Relaxed surfaces of As4Zn4Rb3Br (Amm2)

Miller indices refer to the conventional cell with roughly a = 8.3 Å, b = 4.1 Å, c = 39.5 Å. A slab's termination, or an adsorbate's site, needn't be the most stable one. Unless it was free, the lattice is the bulk crystal's, which may come from another functional.

A (001) slab (8 As, 2 Br, 6 Rb and 8 Zn atoms), relaxed in r2SCAN with the first 12 atoms held:
24
Lattice="4.2127 0 0 0 8.4196 0 0 0 33.256" pbc="T T F"
Br 2.106 4.21 12.864
Br 2.106 0 13.387
Rb 0 2.081 15.369
Rb 0 6.338 15.369
As 2.106 4.21 17.352
As 2.106 0 17.558
Zn 0 4.21 18.701
Zn 2.106 2.161 18.799
Zn 2.106 6.259 18.799
Zn 0 0 18.908
As 0 2.209 20.385
As 0 6.21 20.385
As 0 0 7.883
As 2.106 0 9.229
Rb 0 1.96 11.219
Rb 0 6.46 11.219
Zn 0 0 21.784
Zn 2.106 2.159 21.9
Zn 2.106 6.26 21.9
Zn 0 4.21 22.005
As 2.106 0 23.186
As 2.106 4.21 23.385
Rb 0 2.051 25.064
Rb 0 6.369 25.064

A (106) slab (16 As, 4 Br, 12 Rb and 16 Zn atoms), relaxed in r2SCAN with the first 18 atoms held:
48
Lattice="4.2127 0 0 -2.1063 31.888 0 0 0 27.017" pbc="T T F"
Rb 2.106 13.997 11.568
As 0 26.927 11.75
As 2.106 23.451 12.641
Zn 2.106 20.829 12.765
Zn 2.106 26.102 12.819
Rb 0 7.067 13.089
Br 2.106 4.254 13.585
As 0 20.001 13.84
Rb 0 1.395 13.885
Rb 2.106 17.06 13.928
Zn 0 22.525 13.911
Zn 0 27.88 14.052
As 0 30.387 14.156
As 0 14.242 14.417
Zn 2.106 24.325 15.126
Zn 2.106 29.564 15.224
As 2.106 26.951 15.338
As 2.106 13.466 15.424
Rb 0 0.037 8.088
Br 0 29.403 8.339
Rb 2.106 26.596 8.836
As 0 23.723 8.997
Zn 0 21.332 9.594
As 0 8.037 9.735
As 2.106 6.736 10.042
Zn 2.106 17.691 10.079
Zn 2.106 23.009 10.069
As 2.106 20.222 10.157
Br 2.106 1.214 10.416
Rb 0 4.116 10.631
As 0 16.762 10.779
Zn 0 24.454 11.423
Rb 2.106 29.807 11.362
Zn 0 19.086 11.54
Br 2.106 7.896 15.733
Rb 0 10.753 15.909
Rb 0 4.804 16.344
As 0 23.516 16.25
Zn 0 31.421 16.395
Rb 2.106 20.752 16.494
Zn 0 26.031 16.542
As 2.106 1.92 16.993
Zn 0 1.024 17.73
Zn 2.106 27.625 17.845
As 2.106 30.384 17.846
Zn 0 29.285 18.393
As 0 26.889 18.934
Rb 2.106 24.211 19.058
